Relaxed structures from a DFT study of the etch step *Hf + *OH + HF(g) + H2O(g) → *Hf-F + H2O(g) + H2O(g) (HF turning OH into H2O, with H2O as the proton's relay) on aminated monoclinic HfO2(001), with 3.8 bridging NH2 and 3.8 bridging OH per nm²

They can include metastable forms and reference structures, such as a clean host or a free molecule. Learned potentials proposed many of the starting structures, and made any amorphous part.

A slab (FH27Hf32N8O65), relaxed in r2SCAN+rVV10 with the first 40 atoms held:
133
Lattice="10.179 0 0 0 10.3684 0 0 0 27.5" pbc="T T F"
H 9.373 1.047 6
H 4.284 1.05 6.001
H 4.287 6.232 6
H 9.374 6.232 6.001
H 3.098 2.048 6.49
H 8.188 2.046 6.488
H 3.101 7.231 6.486
H 8.187 7.23 6.488
N 3.767 1.36 6.815
N 8.857 1.359 6.814
N 3.769 6.543 6.813
N 8.856 6.543 6.815
O 4.429 3.962 7.258
O 9.518 3.962 7.258
O 4.428 9.146 7.258
O 9.518 9.146 7.258
H 0.518 0.019 7.366
H 5.608 0.019 7.365
H 0.519 5.203 7.365
H 5.607 5.203 7.37
O 1.145 0.739 7.639
O 6.234 0.739 7.64
O 1.146 5.925 7.638
O 6.234 5.923 7.642
Hf 2.993 4.974 8.156
Hf 8.082 4.974 8.157
Hf 2.992 10.159 8.157
Hf 8.082 10.158 8.157
Hf 5.071 2.413 8.383
Hf 10.161 2.412 8.382
Hf 5.071 7.597 8.383
Hf 10.16 7.596 8.383
O 1.775 3.385 8.637
O 6.864 3.384 8.637
O 1.775 8.568 8.637
O 6.864 8.569 8.637
O 3.574 1.24 9.471
O 8.664 1.239 9.47
O 3.574 6.424 9.47
O 8.663 6.423 9.471
O 4.039 3.897 9.771
O 9.129 3.895 9.77
O 4.036 9.081 9.778
O 9.131 9.083 9.774
O 0.783 1.69 10.333
O 5.871 1.691 10.327
O 0.781 6.877 10.327
O 5.872 6.877 10.326
Hf 2.467 2.776 10.656
Hf 7.554 2.774 10.654
Hf 2.46 7.965 10.662
Hf 7.554 7.962 10.653
Hf 4.696 0.224 11.11
Hf 9.797 0.218 11.118
Hf 4.694 5.41 11.107
Hf 9.789 5.403 11.103
O 1.321 4.298 11.362
O 6.408 4.302 11.359
O 1.328 9.489 11.38
O 6.412 9.49 11.359
O 3.123 6.522 12.046
O 8.22 6.516 12.04
O 3.124 1.332 12.059
O 8.219 1.332 12.056
O 3.624 3.837 12.322
O 8.709 3.838 12.321
O 3.629 9.032 12.344
O 8.716 9.021 12.325
O 0.337 0.859 13.035
O 5.435 0.872 13.003
O 0.341 6.046 13.004
O 5.424 6.056 13.006
Hf 7.144 4.961 13.249
Hf 2.06 4.946 13.26
Hf 2.075 10.138 13.302
Hf 7.14 10.129 13.261
Hf 4.277 2.388 13.722
Hf 9.362 2.395 13.717
Hf 4.286 7.596 13.728
Hf 9.392 7.58 13.708
O 0.872 3.47 14.025
O 5.973 3.481 14.027
O 0.915 8.635 14.018
O 6.007 8.623 14.005
O 2.709 1.29 14.646
O 7.771 1.267 14.64
O 2.71 6.461 14.606
O 7.809 6.458 14.6
O 3.175 3.94 14.882
O 8.264 3.945 14.883
O 3.21 9.145 14.946
O 8.296 9.114 14.884
O 4.976 1.815 15.711
O 10 1.833 15.743
O 4.976 6.973 15.733
O 10.059 6.994 15.738
Hf 6.746 2.795 15.939
Hf 1.642 2.762 15.973
Hf 1.697 7.933 15.975
Hf 6.775 7.915 15.964
Hf 8.874 0.164 16.197
Hf 3.746 5.384 16.213
Hf 8.847 5.396 16.216
Hf 3.737 0.268 16.359
O 0.516 9.631 16.63
O 5.595 9.562 16.611
O 0.517 4.453 16.708
O 5.623 4.454 16.676
H 1.136 0.017 16.917
H 1.15 5.17 16.991
H 6.241 5.172 16.982
H 6.192 10.24 16.981
O 2.131 1.193 17.128
O 2.314 6.382 17.128
O 7.418 6.401 17.135
O 7.404 1.216 17.166
N 2.997 3.78 17.52
N 8.06 3.798 17.528
N 2.913 8.974 17.578
N 8.065 9.022 17.554
H 3.689 3.098 17.817
H 8.757 3.13 17.838
H 3.598 8.305 17.913
H 8.725 8.323 17.875
H 7.145 1.079 18.245
O 4.46 1.063 18.372
H 2.497 4.069 18.354
H 7.558 4.095 18.357
H 2.357 9.238 18.384
H 7.547 9.321 18.377
H 5.342 0.902 18.874
H 3.726 1.059 18.992
F 6.684 0.776 19.343
